Relaxed structures from a DFT study of C on O's site next to Si on Hf's site in HfO2 (Pca21)

They can include metastable forms and reference structures, such as a clean host or a free molecule. Learned potentials proposed many of the starting structures, and made any amorphous part.

A periodic cell (CHf47O95Si, charge -2), relaxed in DD-r2SCAN (21.2% exact exchange):
144
Lattice="-5.2256 -10.0338 5.043 -5.2256 5.0169 -10.086 5.2256 -5.0169 -10.086" pbc="T T T"
O -1.662 -1.991 -18.137
Si -0.134 -1.652 -17.272
O -1.408 -4.872 -16.359
O -1.558 0.222 -16.283
O -0.734 -2.296 -15.83
Hf -2.461 -6.242 -15.083
Hf 0.19 -3.956 -15.072
Hf -2.486 -1.142 -15.103
O -3.821 -5.173 -13.876
O -1.214 -4.839 -13.828
O -3.826 -0.181 -13.843
O -1.214 0.162 -13.83
O -4.509 -7.789 -13.397
O -1.895 -7.191 -13.313
O 0.679 -2.888 -13.295
O -4.525 -2.842 -13.304
O -1.916 -2.171 -13.304
Hf -2.876 -8.981 -12.591
Hf -5.408 -6.195 -12.607
Hf -0.186 -6.221 -12.565
Hf -2.779 -3.852 -12.594
Hf 2.444 -3.838 -12.603
Hf -0.17 -1.183 -12.594
Hf -2.772 1.177 -12.583
C -4.18 -10.443 -11.555
O -1.36 -9.811 -11.351
O 3.837 -4.853 -11.396
O -4.018 -5.211 -11.344
O 1.228 -5.21 -11.316
O -1.413 -4.842 -11.324
O -4.015 -0.183 -11.32
O -1.405 0.181 -11.327
O -3.336 -7.908 -10.782
O -5.943 -7.186 -10.834
O -3.316 -2.852 -10.783
O 1.904 -2.854 -10.793
O -0.711 -2.169 -10.775
O -5.918 -2.14 -10.774
O -3.316 2.152 -10.752
O -0.688 -7.166 -10.743
Hf -2.542 -11.181 -10.176
Hf -5.087 -8.985 -10.185
Hf 0.186 -8.868 -10.067
Hf -2.47 -6.229 -10.078
Hf 0.168 -3.867 -10.074
Hf -5.061 -3.848 -10.084
Hf -2.45 -1.164 -10.059
Hf -5.061 1.192 -10.057
Hf 2.863 -6.11 -10.011
O 3.856 -4.589 -8.932
O -3.832 -10.233 -8.822
O -1.216 -9.83 -8.829
O -3.831 -5.205 -8.826
O 1.365 -5.248 -8.791
O -6.438 -4.831 -8.837
O -1.235 -4.817 -8.811
O -3.827 -0.135 -8.801
O -6.447 0.241 -8.791
O -1.202 0.179 -8.821
O -4.511 -7.874 -8.261
O -7.155 -7.171 -8.274
O -1.901 -7.18 -8.263
O 0.684 -2.872 -8.279
O -4.525 -2.848 -8.269
O -7.128 -2.155 -8.294
O -1.931 -2.152 -8.253
O -1.926 -12.191 -8.237
O 0.774 -7.842 -8.249
O -4.57 2.177 -8.082
Hf -0.193 -11.207 -7.566
Hf -2.798 -8.874 -7.582
Hf -5.384 -6.212 -7.581
Hf -0.178 -6.172 -7.554
Hf -8.021 -3.856 -7.593
Hf -2.787 -3.855 -7.555
Hf 2.469 -3.863 -7.559
Hf -0.154 -1.181 -7.571
Hf 2.459 -8.836 -7.513
Hf -5.409 -1.174 -7.546
Hf -2.754 1.188 -7.518
O -9.232 -5.211 -6.403
O -4.016 -10.228 -6.306
O 1.211 -10.181 -6.321
O -1.403 -9.829 -6.304
O -4.013 -5.224 -6.3
O 1.159 -5.197 -6.276
O -6.615 -4.803 -6.321
O -1.416 -4.823 -6.288
O -4.003 -0.258 -6.288
O -1.389 0.166 -6.317
O -8.556 -2.808 -5.861
O -0.702 -12.171 -5.75
O -5.908 -7.192 -5.792
O -0.707 -2.16 -5.752
O -3.297 -7.885 -5.734
O 1.906 -7.858 -5.742
O -0.696 -7.168 -5.735
O -3.303 -2.882 -5.73
O 1.861 -2.82 -5.732
O -5.912 -2.175 -5.74
O -3.276 2.023 -5.644
Hf -7.651 -6.163 -5.069
Hf 0.17 -13.902 -5.029
Hf -2.439 -11.208 -5.04
Hf -5.055 -8.864 -5.045
Hf 0.165 -8.865 -5.043
Hf -2.445 -6.191 -5.026
Hf -5.053 -3.866 -5.025
Hf 0.16 -3.835 -5.025
Hf -2.441 -1.183 -5.044
O -8.912 -5.031 -4.023
O -3.835 -10.22 -3.798
O -1.217 -9.819 -3.786
O -3.792 -5.2 -3.765
O -6.374 -4.886 -3.795
O -1.205 -4.826 -3.758
O -3.831 -0.241 -3.752
O -1.222 0.193 -3.81
O -7.138 -7.204 -3.267
O -1.97 -12.111 -3.177
O -4.518 -7.866 -3.248
O -1.909 -7.166 -3.206
O -4.518 -2.878 -3.186
O 0.695 -2.87 -3.194
O -1.906 -2.172 -3.238
Hf -2.782 -8.867 -2.533
Hf -5.389 -6.183 -2.51
Hf -0.165 -6.182 -2.5
Hf -2.77 -3.83 -2.484
Hf -0.166 -1.155 -2.545
O -4.01 -10.205 -1.292
O -1.396 -9.805 -1.259
O -3.995 -5.205 -1.246
O -1.377 -4.804 -1.227
O -5.966 -7.2 -0.763
O -3.318 -7.85 -0.727
O -0.679 -2.139 -0.674
O -3.265 -2.844 -0.637
Hf -2.43 -11.211 -0.025
Hf -5.068 -8.853 -0.024
Hf -2.448 -6.177 0.016
O -3.839 -10.227 1.206
O -3.813 -5.189 1.276
O -4.529 -7.858 1.756

A periodic cell (CHf47O95Si, charge +2), relaxed in r2SCAN:
144
Lattice="-5.2462 -10.0603 5.0588 -5.2462 5.0301 -10.1176 5.2462 -5.0301 -10.1176" pbc="T T T"
Hf -0.258 -1.179 -17.672
O -1.552 0.07 -16.539
O -1.394 -4.807 -16.427
O -0.671 -2.117 -15.845
Hf -2.444 -6.182 -15.162
Hf 0.174 -3.841 -15.182
Hf -2.504 -1.151 -15.207
O -1.193 0.36 -14.001
O -3.847 -5.229 -13.883
O -1.215 -4.8 -13.897
O -3.834 -0.173 -13.897
O -4.533 -2.864 -13.356
O 0.743 -2.794 -13.388
O -1.941 -2.11 -13.361
O -4.515 -7.905 -13.29
O -1.931 -7.175 -13.324
Hf -0.222 -1.195 -12.656
Hf -2.734 -8.888 -12.634
Hf -5.401 -6.209 -12.65
Hf -0.165 -6.189 -12.639
Hf 2.459 -3.86 -12.635
Hf -2.789 -3.846 -12.639
Hf -2.854 1.207 -12.609
O -1.388 -9.935 -11.391
O 1.215 -5.214 -11.378
O -1.403 -4.835 -11.371
O 3.837 -4.822 -11.38
O -4.046 -0.194 -11.365
O -1.418 0.195 -11.425
O -4.003 -5.318 -11.347
O -0.704 -2.161 -10.883
O -0.723 -7.212 -10.833
O -3.324 -2.894 -10.826
O 1.923 -2.862 -10.822
O -5.942 -2.198 -10.831
O -3.338 2.167 -10.794
O -3.191 -8.164 -10.68
O -5.964 -7.304 -10.632
C -4.033 -9.339 -10.487
Hf -2.29 -11.328 -10.105
Hf 0.199 -8.89 -10.115
Hf -2.43 -6.19 -10.086
Hf 2.791 -6.187 -10.122
Hf -5.076 -3.881 -10.102
Hf 0.167 -3.851 -10.112
Hf -2.474 -1.166 -10.129
Hf -5.102 1.177 -10.092
Si -5.475 -8.534 -9.667
O -3.675 -10.086 -9.16
O -1.238 -4.862 -8.868
O 4.022 -4.835 -8.873
O -1.222 0.192 -8.891
O -1.132 -9.876 -8.824
O -3.849 -5.239 -8.824
O 1.396 -5.228 -8.847
O -6.481 -4.821 -8.829
O -3.844 -0.208 -8.849
O -6.462 0.177 -8.841
O -1.895 -12.213 -8.273
O -4.653 -7.898 -8.336
O 0.714 -7.885 -8.303
O -7.188 -7.179 -8.258
O -1.942 -7.194 -8.291
O 3.355 -7.208 -8.318
O -4.559 -2.873 -8.296
O 0.676 -2.857 -8.316
O -7.168 -2.163 -8.265
O -1.927 -2.173 -8.33
O -4.565 2.156 -8.282
Hf -0.115 -11.235 -7.56
Hf -2.729 -8.89 -7.601
Hf 2.459 -8.898 -7.592
Hf -0.168 -6.202 -7.578
Hf 2.433 -3.859 -7.582
Hf -8.043 -3.84 -7.551
Hf -2.804 -3.843 -7.575
Hf -5.408 -1.17 -7.574
Hf -0.189 -1.166 -7.61
Hf -2.802 1.176 -7.613
Hf -5.443 -6.135 -7.534
O -4.017 -10.253 -6.469
O 1.237 -10.242 -6.301
O -1.404 -9.869 -6.315
O -4.047 -5.202 -6.297
O 1.14 -5.203 -6.307
O -6.662 -4.83 -6.294
O -1.439 -4.841 -6.321
O -4.018 -0.161 -6.315
O -1.406 0.212 -6.334
O -9.284 -5.221 -6.237
O -3.346 -7.882 -5.838
O 1.919 -7.876 -5.789
O -0.716 -7.208 -5.774
O 1.913 -2.865 -5.755
O -3.334 -2.839 -5.775
O -0.717 -2.155 -5.791
O -3.343 2.259 -5.835
O -0.676 -12.225 -5.734
O -5.966 -7.186 -5.743
O -8.559 -2.856 -5.726
O -5.943 -2.138 -5.74
Hf -2.438 -11.248 -5.057
Hf -5.07 -8.894 -5.102
Hf -2.462 -6.208 -5.056
Hf -2.451 -1.154 -5.058
Hf 0.174 -13.903 -5.001
Hf 0.171 -8.875 -5.046
Hf -7.71 -6.207 -5.007
Hf -5.072 -3.83 -5.036
Hf 0.138 -3.839 -5.048
O -3.84 -10.259 -3.85
O -1.203 -9.877 -3.785
O -3.837 -5.218 -3.783
O -6.467 -4.821 -3.783
O -1.222 -4.843 -3.786
O -3.845 -0.161 -3.79
O -1.221 0.208 -3.792
O -9.091 -5.271 -3.6
O -4.515 -7.913 -3.276
O -1.915 -7.216 -3.25
O -1.904 -12.229 -3.212
O -7.138 -7.201 -3.227
O -4.546 -2.857 -3.223
O 0.676 -2.846 -3.226
O -1.926 -2.153 -3.241
Hf -5.373 -6.215 -2.554
Hf -2.78 -8.907 -2.535
Hf -0.175 -6.204 -2.521
Hf -2.781 -3.853 -2.516
Hf -0.186 -1.155 -2.498
O -4.023 -10.278 -1.279
O -1.384 -9.955 -1.251
O -4.015 -5.239 -1.255
O -1.41 -4.853 -1.253
O -3.282 -7.942 -0.706
O -5.855 -7.235 -0.718
O -3.321 -2.861 -0.705
O -0.717 -2.168 -0.715
Hf -2.498 -11.231 0.032
Hf -5.046 -8.932 0.004
Hf -2.445 -6.228 0.007
O -3.848 -10.263 1.303
O -3.812 -5.232 1.277
O -4.534 -7.901 1.828

A periodic cell (CHf47O95Si, charge +1, net moment 1 μB), relaxed in r2SCAN:
144
Lattice="-5.2462 -10.0603 5.0588 -5.2462 5.0301 -10.1176 5.2462 -5.0301 -10.1176" pbc="T T T"
Si -0.313 -1.817 -17.516
O -1.39 -4.826 -16.433
O -1.48 0.241 -16.365
O -0.659 -2.201 -15.939
Hf -2.45 -6.193 -15.174
Hf -2.496 -1.124 -15.179
Hf 0.206 -3.932 -15.146
O -3.831 -5.19 -13.919
O -1.196 -4.83 -13.898
O -3.842 -0.187 -13.905
O -1.223 0.199 -13.897
O -4.519 -7.825 -13.382
O -1.91 -7.141 -13.361
O -4.545 -2.852 -13.353
O 0.721 -2.866 -13.376
O -1.913 -2.179 -13.403
Hf -5.433 -6.167 -12.659
Hf -0.19 -1.188 -12.677
Hf -2.73 -8.788 -12.601
Hf -0.151 -6.194 -12.628
Hf -2.787 -3.852 -12.643
Hf 2.458 -3.871 -12.634
Hf -2.795 1.179 -12.63
C -4.385 -10.453 -12.399
O -1.471 -9.923 -11.37
O -4.02 -5.24 -11.379
O 1.234 -5.219 -11.363
O 3.85 -4.853 -11.416
O -1.402 -4.85 -11.375
O -4.033 -0.201 -11.382
O -1.406 0.188 -11.379
O -0.741 -7.239 -10.863
O -0.708 -2.174 -10.857
O -3.347 -7.963 -10.808
O -5.947 -7.158 -10.816
O -3.322 -2.871 -10.829
O 1.924 -2.858 -10.837
O -5.941 -2.15 -10.809
O -3.335 2.149 -10.767
Hf -5.156 -8.898 -10.21
Hf -2.372 -11.329 -10.084
Hf 0.185 -8.876 -10.103
Hf -2.467 -6.205 -10.115
Hf 2.836 -6.13 -10.082
Hf -5.082 -3.86 -10.117
Hf 0.168 -3.853 -10.108
Hf -2.456 -1.176 -10.117
Hf -5.103 1.142 -10.131
O -3.871 -10.273 -9.084
O -1.241 -4.844 -8.86
O 3.87 -4.646 -8.943
O -3.848 -0.186 -8.852
O -1.214 0.19 -8.856
O -1.204 -9.881 -8.849
O 1.364 -5.264 -8.83
O -3.846 -5.236 -8.85
O -6.46 -4.833 -8.843
O -6.495 0.206 -8.845
O -1.899 -12.235 -8.289
O -4.57 -7.922 -8.331
O 0.742 -7.886 -8.293
O -7.183 -7.188 -8.278
O -1.911 -7.217 -8.316
O -4.547 -2.865 -8.294
O 0.697 -2.868 -8.312
O -7.172 -2.166 -8.286
O -1.923 -2.166 -8.301
O -4.649 2.071 -8.172
O 3.459 -7.114 -8.149
Hf -2.817 -8.905 -7.659
Hf -0.153 -11.229 -7.572
Hf 2.423 -8.916 -7.571
Hf -5.415 -6.216 -7.601
Hf -0.18 -6.187 -7.582
Hf -2.799 -3.861 -7.586
Hf 2.472 -3.867 -7.594
Hf -5.42 -1.178 -7.588
Hf -0.164 -1.18 -7.596
Hf -2.766 1.139 -7.578
Hf -8.037 -3.852 -7.546
O -4.021 -10.264 -6.413
O 1.234 -10.234 -6.327
O -1.409 -9.859 -6.339
O -4.037 -5.234 -6.322
O 1.19 -5.207 -6.312
O -6.644 -4.843 -6.311
O -1.418 -4.839 -6.325
O -4.007 -0.229 -6.31
O -1.399 0.187 -6.324
O -9.271 -5.229 -6.202
O -0.701 -12.218 -5.762
O -3.333 -7.899 -5.816
O 1.932 -7.876 -5.783
O -5.97 -7.201 -5.762
O -0.702 -7.182 -5.757
O -3.315 -2.882 -5.753
O -8.564 -2.848 -5.757
O -5.939 -2.16 -5.764
O -0.703 -2.165 -5.775
O -3.313 2.141 -5.759
O 1.903 -2.839 -5.733
Hf -2.454 -11.223 -5.065
Hf -5.067 -8.903 -5.09
Hf 0.167 -8.864 -5.057
Hf -2.467 -6.207 -5.061
Hf -5.071 -3.863 -5.058
Hf -2.43 -1.195 -5.051
Hf 0.123 -13.884 -4.996
Hf -7.668 -6.227 -5.041
Hf 0.165 -3.845 -5.044
O -3.855 -10.245 -3.831
O -1.223 -9.835 -3.808
O -3.844 -5.222 -3.784
O -6.463 -4.831 -3.785
O -1.227 -4.834 -3.788
O -3.83 -0.208 -3.78
O -1.21 0.185 -3.796
O -9.08 -5.21 -3.591
O -4.552 -7.889 -3.269
O -1.951 -12.155 -3.199
O -7.196 -7.205 -3.228
O -1.934 -7.191 -3.232
O -4.548 -2.864 -3.223
O 0.686 -2.879 -3.191
O -1.91 -2.163 -3.219
Hf -2.8 -8.885 -2.538
Hf -5.414 -6.206 -2.534
Hf -0.182 -6.202 -2.53
Hf -2.798 -3.844 -2.512
Hf -0.158 -1.17 -2.49
O -4.023 -10.257 -1.265
O -1.402 -9.835 -1.265
O -4.053 -5.211 -1.256
O -1.411 -4.833 -1.254
O -3.316 -7.901 -0.712
O -5.905 -7.232 -0.72
O -3.31 -2.85 -0.657
O -0.702 -2.164 -0.657
Hf -2.457 -11.223 0.006
Hf -5.054 -8.916 0.02
Hf -2.459 -6.216 0.006
O -3.838 -10.265 1.314
O -3.849 -5.241 1.276
O -4.542 -7.902 1.833

A periodic cell (CHf47O95Si, charge -2), relaxed in r2SCAN:
144
Lattice="-5.2462 -10.0603 5.0588 -5.2462 5.0301 -10.1176 5.2462 -5.0301 -10.1176" pbc="T T T"
O -1.675 -2 -18.194
Si -0.135 -1.655 -17.327
O -1.418 -4.884 -16.407
O -1.564 0.223 -16.336
O -0.733 -2.301 -15.873
Hf -2.496 -1.145 -15.151
Hf -2.469 -6.26 -15.132
Hf 0.192 -3.969 -15.122
O -3.832 -5.188 -13.918
O -1.214 -4.848 -13.868
O -3.837 -0.183 -13.884
O -1.214 0.165 -13.874
O -4.529 -7.812 -13.436
O -1.905 -7.21 -13.354
O 0.681 -2.893 -13.337
O -4.545 -2.849 -13.345
O -1.926 -2.177 -13.343
Hf -2.886 -9.003 -12.63
Hf -5.43 -6.212 -12.648
Hf -0.189 -6.238 -12.606
Hf -2.791 -3.863 -12.635
Hf 2.452 -3.848 -12.644
Hf -0.172 -1.187 -12.637
Hf -2.784 1.181 -12.624
C -4.196 -10.468 -11.591
O -1.37 -9.833 -11.384
O -4.039 -5.227 -11.377
O -1.424 -4.853 -11.357
O 3.847 -4.865 -11.43
O -4.036 -0.186 -11.354
O -1.415 0.183 -11.362
O 1.228 -5.225 -11.35
O -5.965 -7.206 -10.868
O -3.349 -7.927 -10.815
O -0.69 -7.186 -10.777
O -3.327 -2.859 -10.815
O 1.915 -2.862 -10.825
O -0.711 -2.175 -10.809
O -5.94 -2.146 -10.806
O -3.328 2.158 -10.787
Hf -2.553 -11.208 -10.214
Hf -5.106 -9.008 -10.218
Hf 0.188 -8.892 -10.101
Hf -2.479 -6.245 -10.112
Hf -5.081 -3.858 -10.118
Hf 0.169 -3.877 -10.107
Hf -2.459 -1.167 -10.094
Hf -5.081 1.195 -10.091
Hf 2.875 -6.128 -10.044
O 3.878 -4.602 -8.955
O -3.843 -10.26 -8.853
O -1.217 -9.853 -8.854
O -3.841 -5.221 -8.851
O -6.459 -4.842 -8.862
O 1.374 -5.264 -8.816
O -1.236 -4.827 -8.836
O -3.837 -0.137 -8.827
O -6.469 0.243 -8.816
O -1.202 0.182 -8.848
O -1.935 -12.224 -8.262
O -4.529 -7.894 -8.285
O 0.774 -7.863 -8.274
O -7.184 -7.191 -8.3
O -1.91 -7.199 -8.288
O -4.545 -2.854 -8.294
O 0.686 -2.879 -8.305
O -7.158 -2.162 -8.319
O -1.941 -2.158 -8.279
O -4.587 2.184 -8.111
Hf -0.195 -11.237 -7.592
Hf -2.809 -8.897 -7.608
Hf -5.405 -6.229 -7.606
Hf -0.179 -6.188 -7.579
Hf -8.054 -3.867 -7.618
Hf -2.798 -3.865 -7.581
Hf 2.478 -3.875 -7.586
Hf -5.432 -1.177 -7.572
Hf -0.155 -1.183 -7.598
Hf 2.466 -8.86 -7.539
Hf -2.765 1.191 -7.545
O -9.274 -5.227 -6.42
O -4.036 -10.257 -6.327
O 1.212 -10.21 -6.34
O -1.413 -9.853 -6.321
O -4.034 -5.24 -6.318
O 1.161 -5.213 -6.293
O -6.646 -4.814 -6.338
O -1.425 -4.834 -6.306
O -4.022 -0.262 -6.306
O -1.398 0.168 -6.335
O -8.587 -2.816 -5.878
O -0.701 -12.205 -5.767
O -3.307 -7.905 -5.751
O 1.915 -7.879 -5.759
O -5.929 -7.211 -5.809
O -0.697 -7.188 -5.752
O -5.933 -2.181 -5.757
O -0.708 -2.165 -5.77
O -3.314 -2.89 -5.747
O 1.871 -2.827 -5.748
O -3.29 2.032 -5.666
Hf -2.446 -11.239 -5.059
Hf -5.074 -8.888 -5.065
Hf 0.166 -8.889 -5.061
Hf -7.681 -6.18 -5.086
Hf -2.45 -1.186 -5.062
Hf 0.17 -13.94 -5.045
Hf -2.453 -6.208 -5.044
Hf -5.073 -3.876 -5.043
Hf 0.161 -3.844 -5.043
O -8.946 -5.046 -4.031
O -3.845 -10.249 -3.81
O -1.217 -9.843 -3.796
O -3.802 -5.216 -3.774
O -6.395 -4.898 -3.805
O -1.205 -4.837 -3.768
O -3.842 -0.242 -3.762
O -1.222 0.196 -3.821
O -4.538 -7.887 -3.259
O -7.168 -7.221 -3.276
O -1.979 -12.145 -3.188
O -1.918 -7.186 -3.215
O -4.538 -2.885 -3.195
O 0.696 -2.876 -3.204
O -1.916 -2.177 -3.247
Hf -0.167 -1.157 -2.556
Hf -2.794 -8.892 -2.544
Hf -5.41 -6.201 -2.521
Hf -0.166 -6.199 -2.51
Hf -2.781 -3.84 -2.494
O -4.03 -10.234 -1.295
O -1.406 -9.828 -1.261
O -4.016 -5.22 -1.249
O -1.387 -4.815 -1.228
O -5.988 -7.218 -0.765
O -3.33 -7.87 -0.729
O -0.68 -2.145 -0.674
O -3.278 -2.849 -0.639
Hf -2.438 -11.241 -0.027
Hf -5.088 -8.875 -0.027
Hf -2.457 -6.194 0.014
O -3.85 -10.256 1.212
O -3.824 -5.205 1.281
O -4.549 -7.878 1.762
